Relaxed crystal structures

PdTiF6 (R-3), relaxed in r2SCAN+rVV10:
{"group": "R-3", "cell": {"a": 5.022, "c": 14.102}, "sites": [["Ti", "3a", 0, 0, 0], ["Pd", "3b", 0, 0, 0.5], ["F", "18f", 0.3028, 0.3046, 0.077]]}

CrTiF6 (R-3), relaxed in r2SCAN+rVV10:
{"group": "R-3", "cell": {"a": 4.923, "c": 13.65}, "sites": [["Ti", "3a", 0, 0, 0], ["Cr", "3b", 0, 0, 0.5], ["F", "18f", 0.3023, 0.3361, 0.0848]]}

ZrTiF6 (Fm-3m), relaxed in r2SCAN+rVV10:
{"group": "Fm-3m", "cell": {"a": 8.189}, "sites": [["Zr", "4a", 0, 0, 0], ["Ti", "4b", 0.5, 0.5, 0.5], ["F", "24e", 0.2472, 0, 0]]}
